Relaxed structures from a DFT study of N on O's site in amorphous In-Ga-Zn oxide (In:Ga:Zn = 3:1:2)

They can include metastable forms and reference structures, such as a clean host or a free molecule. Learned potentials proposed many of the starting structures, and made any amorphous part.

A periodic cell (Ga12In36NO95Zn24, charge -1), relaxed in r2SCAN:
168
Lattice="13.0138 0 0 0 13.0138 0 0 0 13.0138" pbc="T T T"
O 2.149 0.754 0.096
O 12.246 2.789 0.052
In 8.635 4.343 0.217
O 10.774 0.109 0.355
O 3.368 3.166 0.385
In 5.358 4.229 0.434
O 4.73 9.627 0.456
O 7.58 12.951 0.463
O 1.985 8.125 0.579
O 4.661 12.894 0.553
Zn 10.211 9.026 0.673
In 1.366 10.046 0.949
O 6.997 3.081 1.239
Zn 12.064 11.895 1.204
Ga 9.251 12.595 1.196
In 1.122 6.399 1.338
O 9.568 10.756 1.312
O 12.461 5.094 1.434
Zn 10.805 6.12 1.528
O 7.38 8.339 1.715
Zn 2.847 12.928 1.679
Ga 12.385 3.268 1.831
O 4.639 7.163 1.785
Zn 6.151 12.732 1.858
O 9.068 5.261 2.139
O 12.557 10.146 2.139
O 10.324 7.832 2.304
In 5.434 9.031 2.253
O 2.618 11.113 2.272
In 2.756 3.273 2.365
Zn 8.212 10.083 2.4
O 4.827 4.285 2.595
O 2.44 5.332 2.577
O 0.826 2.655 2.695
O 10.847 2.786 2.707
O 6.443 10.957 2.672
O 12.648 12.903 2.789
O 9.239 0.177 2.955
O 3.213 1.272 3.01
Ga 4.625 6.064 3.245
O 0.406 7.114 3.172
In 8.333 7.181 3.187
In 6.302 3.022 3.307
O 6.169 0.863 3.432
In 12.044 8.583 3.454
In 11.072 0.938 3.672
Zn 1.148 1.081 3.848
In 9.701 4.122 3.858
O 6.321 6.525 4.015
O 4.58 9.335 4.124
Zn 12.856 11.412 4.094
O 8.189 9.241 4.184
O 8.03 2.988 4.343
In 2.84 10.672 4.319
In 1.581 6.019 4.474
O 0.762 9.674 4.513
In 8.043 0.785 4.613
O 8.92 5.934 4.748
In 4.388 0.829 4.759
O 3.634 6.508 4.753
In 6.361 10.587 4.777
O 1.548 12.27 4.873
O 11.439 4.743 4.973
O 12.592 1.459 5.142
O 11.141 11.677 5.099
O 4.995 2.819 5.196
O 10.936 8.373 5.22
O 1.459 4.174 5.321
O 4.575 11.808 5.304
In 9.694 10.166 5.407
O 8.023 11.693 5.469
O 9.84 1.464 5.57
O 2.54 1.572 5.628
Zn 7.137 5.885 5.635
Zn 3.16 3.418 5.849
In 4.413 8.085 5.878
In 12.653 3.378 6.031
In 10.461 6.338 6.057
O 1.094 7.213 6.22
Ga 1.02 9.06 6.204
O 6.819 0.907 6.346
O 2.861 9.622 6.305
Ga 1.656 0.223 6.5
O 6.072 9.416 6.536
In 11.229 0.235 6.618
O 6.586 4.616 6.971
In 6.086 2.625 7.158
Zn 9.625 2.661 7.213
O 7.915 6.919 7.151
O 9.838 4.606 7.292
O 9.222 9.527 7.357
In 4.226 11.119 7.437
O 0.093 12.801 7.397
O 3.587 4.234 7.508
Ga 7.546 8.659 7.468
O 12.853 9.519 7.519
In 7.657 12.37 7.471
O 11.582 2.171 7.697
Ga 0.332 6.508 7.729
O 2.953 12.715 7.69
O 0.037 4.658 7.811
O 11.546 6.914 7.768
O 4.602 7.259 7.764
Zn 5.004 5.418 7.916
O 9.643 12.541 7.865
Zn 11.002 8.803 8.043
O 1.391 2.156 8.468
O 8.11 2.723 8.533
In 8.008 5.139 8.541
O 5.933 11.868 8.451
In 0.218 11.198 8.634
O 4.956 1.896 8.749
In 1.956 4.199 8.742
Zn 3.026 1.205 8.999
O 1.679 6.479 9.034
Zn 3.228 7.68 8.98
O 3.766 9.811 9.035
In 11.099 4.873 9.062
Ga 12.711 1.951 9.218
O 7.153 8.985 9.249
O 5.956 4.889 9.607
Zn 10.095 12.288 9.741
Zn 5.429 0.212 9.839
O 11.651 11.208 9.892
O 1.751 11.478 9.883
O 10.614 8.683 9.954
N 9.312 5.459 10.088
O 10.107 1.145 10.191
Ga 8.483 2.003 10.208
Zn 4.936 3.269 10.159
O 12.049 3.357 10.283
In 5.408 9.361 10.282
O 3.005 3.615 10.404
In 8.753 9.396 10.447
O 0.809 8.939 10.516
O 7.14 0.774 10.645
O 12.884 0.765 10.648
O 12.186 6.108 10.553
Ga 2.421 9.88 10.572
O 3.626 0.556 10.79
Zn 0.854 7.049 10.871
O 3.399 8.247 10.88
O 8.92 11.324 10.945
Zn 5.93 6.005 11.101
In 10.307 6.93 11.246
In 12.081 9.784 11.309
O 5.658 11.215 11.286
O 5.932 7.857 11.646
In 1.409 12.652 11.559
Zn 7.38 12.115 11.657
In 11.248 1.473 11.859
O 5.386 2.533 11.986
O 8.732 2.66 11.979
Zn 2.708 4.504 12.031
In 12.322 4.609 12.064
O 8.901 8.298 12.231
O 2.708 10.841 12.218
O 4.281 5.647 12.296
O 1.199 5.652 12.312
Ga 3.788 1.49 12.432
O 11.63 8.274 12.628
Zn 7.088 1.742 12.687
O 0.089 11.223 12.66
Ga 4.452 11.254 12.697
O 10.415 5.389 12.752
O 6.999 5.548 12.779
In 3.956 7.687 12.84
Zn 7.311 7.512 12.987

A periodic cell (Ga12In36NO95Zn24, charge -1), relaxed in HSE06:
168
Lattice="13.0138 0 0 0 13.0138 0 0 0 13.0138" pbc="T T T"
O 12.199 2.817 0.039
O 2.167 0.738 0.065
In 8.618 4.362 0.226
O 10.787 0.09 0.38
O 3.365 3.156 0.382
In 5.344 4.222 0.442
O 4.704 9.62 0.482
O 7.592 12.962 0.474
O 1.98 8.11 0.582
O 4.666 12.875 0.558
Zn 10.193 9.027 0.673
In 1.374 10.029 0.952
O 6.973 3.091 1.246
Zn 12.066 11.86 1.232
Ga 9.255 12.595 1.212
In 1.116 6.385 1.336
O 9.556 10.759 1.329
O 12.446 5.105 1.429
Zn 10.789 6.125 1.516
O 7.372 8.331 1.734
Zn 2.862 12.92 1.66
Ga 12.369 3.285 1.818
O 4.637 7.169 1.796
Zn 6.162 12.723 1.863
O 9.065 5.262 2.145
O 12.568 10.104 2.123
In 2.732 3.265 2.344
O 10.323 7.834 2.305
In 5.431 9.028 2.262
O 2.599 11.109 2.276
Zn 8.201 10.074 2.412
O 0.811 2.63 2.643
O 4.82 4.278 2.604
O 2.413 5.305 2.558
O 10.845 2.799 2.708
O 6.437 10.947 2.688
O 12.613 12.88 2.825
O 9.249 0.187 2.966
O 3.191 1.275 2.998
Ga 4.673 6.062 3.245
O 0.421 7.106 3.174
In 8.342 7.183 3.2
In 6.29 3.006 3.302
O 6.165 0.859 3.441
In 12.06 8.568 3.444
In 11.07 0.968 3.674
Zn 1.129 1.081 3.842
In 9.685 4.123 3.85
O 6.361 6.485 4.001
O 4.579 9.344 4.126
Zn 12.841 11.416 4.147
O 8.194 9.234 4.194
O 8.027 2.983 4.312
In 2.835 10.671 4.316
In 1.616 6.019 4.458
O 0.759 9.678 4.519
In 8.053 0.791 4.612
In 4.355 0.824 4.728
O 3.655 6.528 4.726
O 8.947 5.947 4.76
In 6.351 10.595 4.786
O 1.557 12.264 4.869
O 11.435 4.704 4.958
O 12.589 1.467 5.138
O 4.99 2.781 5.198
O 10.951 8.351 5.197
O 11.129 11.637 5.151
O 1.459 4.172 5.283
O 4.57 11.821 5.302
In 9.69 10.134 5.41
O 8.011 11.685 5.47
O 9.853 1.458 5.565
O 2.53 1.558 5.625
Zn 7.158 5.872 5.644
Zn 3.146 3.401 5.862
In 4.387 8.104 5.881
In 12.668 3.374 6.02
In 10.528 6.309 6.021
O 1.115 7.215 6.207
Ga 1.019 9.06 6.204
O 2.858 9.634 6.3
O 6.909 0.943 6.369
Ga 1.661 0.203 6.494
O 6.053 9.425 6.534
In 11.223 0.228 6.619
O 6.593 4.583 6.971
In 6.08 2.616 7.135
Zn 9.647 2.669 7.233
O 7.792 6.908 7.196
O 9.858 4.623 7.285
O 9.213 9.477 7.335
In 4.237 11.128 7.445
O 0.091 12.771 7.368
O 3.57 4.259 7.495
Ga 7.517 8.658 7.478
O 12.868 9.515 7.53
In 7.678 12.373 7.459
O 11.595 2.151 7.695
Ga 0.36 6.494 7.707
O 11.575 6.902 7.736
O 4.561 7.252 7.738
O 2.952 12.704 7.687
O 0.06 4.652 7.782
Zn 5.017 5.42 7.898
O 9.65 12.538 7.88
Zn 11.002 8.774 8.041
O 5.942 11.909 8.421
O 1.395 2.162 8.481
In 8.007 5.135 8.543
O 8.154 2.747 8.57
In 0.207 11.2 8.631
O 4.958 1.923 8.727
In 1.96 4.197 8.739
Zn 3.028 1.198 8.993
O 1.673 6.473 9.034
Zn 3.227 7.675 8.991
O 3.784 9.825 9.045
In 11.095 4.91 9.054
Ga 12.716 1.98 9.226
O 7.149 9.033 9.255
O 5.955 4.913 9.605
Zn 5.459 0.257 9.813
Zn 10.1 12.293 9.758
O 10.608 8.707 9.947
O 11.681 11.236 9.927
O 1.732 11.47 9.884
N 9.323 5.516 10.048
Zn 4.932 3.289 10.149
Ga 8.504 2.021 10.235
O 12.067 3.404 10.249
O 10.117 1.145 10.256
In 5.408 9.359 10.299
O 3.005 3.645 10.398
In 8.753 9.403 10.447
O 0.821 8.936 10.532
O 12.167 6.128 10.557
Ga 2.428 9.882 10.568
O 7.154 0.789 10.656
O 12.913 0.799 10.663
O 3.658 0.563 10.77
Zn 0.845 7.04 10.866
O 3.411 8.255 10.882
O 8.916 11.319 10.943
Zn 5.922 5.999 11.123
In 10.293 6.947 11.238
In 12.097 9.785 11.303
O 5.681 11.181 11.315
In 1.402 12.628 11.56
O 5.919 7.859 11.653
Zn 7.385 12.125 11.658
In 11.292 1.423 11.889
O 5.374 2.543 11.986
O 8.689 2.707 11.986
Zn 2.702 4.507 12.037
In 12.287 4.621 12.045
O 8.884 8.303 12.217
O 2.72 10.837 12.207
O 1.172 5.634 12.315
O 4.273 5.65 12.324
Ga 3.79 1.49 12.409
O 11.6 8.298 12.605
Zn 7.083 1.756 12.689
O 10.39 5.403 12.742
O 0.107 11.215 12.675
Ga 4.458 11.241 12.699
O 6.983 5.55 12.798
In 3.953 7.689 12.849
Zn 7.3 7.521 12.993
